Relaxed point defects in BaNiO2 (Cmcm)

Each is one defect in a periodic cell, named by the atoms that it adds and removes. Nearby atoms may have rearranged, and its site needn't be the most stable one. Unless it was free, the lattice is the bulk crystal's, which may come from another functional.

O in place of one Ni atom (Ba18Ni17O37, charge -1, atomic moments summing to 1 μB), loosely relaxed in r2SCAN+rVV10:
72
Lattice="-6.1257 -8.1621 0 6.1257 -8.1621 0 0 0 11.2873" pbc="T T T"
O 0.004 -14.247 0.936
Ba -0.015 -10.421 0.939
O -2.311 -8.961 0.942
O 2.232 -8.955 0.94
Ni -2.062 -7.138 0.935
Ni 2.075 -7.125 0.941
O -1.966 -5.315 0.934
O 2.007 -5.293 0.941
Ba -2.035 -2.724 0.937
Ba 1.967 -2.694 0.943
O -0.171 -0.958 0.94
O 0.005 -12.787 0.956
Ba -1.888 -13.727 2.737
Ba 1.941 -13.715 2.731
O -2.059 -11.025 2.831
O 2.048 -11.023 2.838
Ni -2.111 -9.181 2.83
Ni 2.129 -9.179 2.828
O -2.101 -7.334 2.82
O 2.178 -7.326 2.822
Ba 0.02 -5.541 2.83
O -0.001 -2.928 2.825
Ni 0.023 -1.043 2.791
O 0.088 -15.571 3.028
O 0.012 -13.534 4.728
Ba -4.056 -10.866 4.683
Ba 0.023 -10.86 4.667
Ba 4.086 -10.869 4.681
O -1.919 -8.988 4.699
O 2.058 -8.991 4.701
Ni -2.038 -7.142 4.698
Ni 2.07 -7.139 4.703
O -2.073 -5.302 4.702
O 2.068 -5.296 4.709
O 0.026 -0.949 4.731
Ni 0.019 -15.428 4.77
O -0.047 -15.599 6.588
O -2.029 -11.059 6.577
O 2.034 -11.064 6.586
Ni -2.047 -9.208 6.579
Ni 2.052 -9.21 6.587
O -2.044 -7.356 6.582
O 2.047 -7.359 6.588
Ba -4.094 -5.537 6.585
Ba 0.002 -5.541 6.584
Ba 4.095 -5.525 6.586
O 0.001 -2.964 6.586
Ni -0.008 -1.127 6.585
Ni -0.003 -15.429 8.404
O 0.005 -13.535 8.445
O -0.036 -0.95 8.441
Ba -4.074 -10.864 8.483
Ba -0.012 -10.856 8.495
Ba 4.059 -10.87 8.488
O -2 -8.992 8.466
O 1.95 -8.989 8.472
Ni -2.055 -7.143 8.469
Ni 2.055 -7.138 8.467
O -2.06 -5.303 8.464
O 2.083 -5.293 8.462
O 0.055 -15.576 10.145
O -2.057 -11.024 10.341
O 2.04 -11.017 10.327
Ni -2.134 -9.182 10.341
Ni 2.119 -9.175 10.339
O -2.18 -7.335 10.344
O 2.143 -7.325 10.345
Ba 0.007 -5.541 10.335
O 0.002 -2.929 10.341
Ba -1.905 -13.724 10.434
Ba 1.916 -13.704 10.435
Ni 0.014 -1.045 10.376

Ni in place of one O atom (Ba18Ni19O35, charge -1, atomic moments summing to 5.2 μB), relaxed in r2SCAN+rVV10:
72
Lattice="-6.1257 -8.1621 0 6.1257 -8.1621 0 0 0 11.2873" pbc="T T T"
Ni 0.043 -15.3 0.944
O 0.104 -13.361 0.939
Ba -4.124 -10.765 0.938
Ba 0.075 -10.795 0.933
O -2.01 -9.06 0.934
O 2.417 -8.992 0.943
Ni 4.264 -8.328 0.937
Ni -2.012 -7.222 0.941
Ni 2.215 -7.049 0.938
O -2.007 -5.42 0.943
O 2.05 -5.167 0.939
Ba -2.061 -2.982 0.946
O -0.059 -2.845 2.692
Ni -0.188 -0.942 2.663
O 0.123 -15.463 2.849
Ba -1.982 -13.647 2.833
O -2.012 -11.061 2.828
O 2.049 -11.054 2.831
Ni -2.005 -9.228 2.828
Ni 2.129 -9.191 2.83
O -1.985 -7.383 2.818
Ba 0.065 -5.534 2.828
O 2.084 -7.344 2.879
Ba -4.057 -5.529 2.856
Ni 0.024 -15.338 4.704
O 0.034 -13.457 4.713
Ba -4.118 -10.794 4.673
Ba 0.024 -10.831 4.709
Ba 4.131 -10.809 4.696
O -2.039 -9.005 4.705
O 2.032 -9.007 4.708
Ni -2.008 -7.152 4.698
Ni 2.068 -7.151 4.717
O -1.987 -5.295 4.691
O 2.058 -5.277 4.695
O 0.024 -0.859 4.728
O -0.067 -15.495 6.585
O -2.058 -11.054 6.583
O 2.064 -11.074 6.582
Ni -2.033 -9.208 6.584
Ni 2.062 -9.212 6.585
O -2.033 -7.351 6.579
O 2.042 -7.357 6.587
Ba -4.08 -5.538 6.58
Ba 0.036 -5.519 6.582
Ba 4.076 -5.522 6.585
O 0.033 -2.895 6.588
Ni -0.013 -1.015 6.587
O 0.023 -0.858 8.448
Ni 0.026 -15.337 8.464
O 0.038 -13.459 8.455
Ba -4.11 -10.791 8.492
Ba 0.021 -10.84 8.458
Ba 4.124 -10.803 8.465
O -2.024 -8.994 8.462
O 2.017 -9.005 8.459
Ni -2.001 -7.143 8.464
Ni 2.062 -7.149 8.456
O -1.994 -5.293 8.472
O 2.062 -5.274 8.476
O 0.123 -15.459 10.322
Ba -1.984 -13.646 10.335
O -2.023 -11.06 10.33
O 2.058 -11.06 10.334
Ni -1.994 -9.222 10.333
Ni 2.123 -9.197 10.339
O -1.935 -7.375 10.35
O 2.056 -7.35 10.292
Ba -4.053 -5.533 10.316
Ba 0.069 -5.524 10.342
O -0.067 -2.834 10.475
Ni -0.207 -0.936 10.509
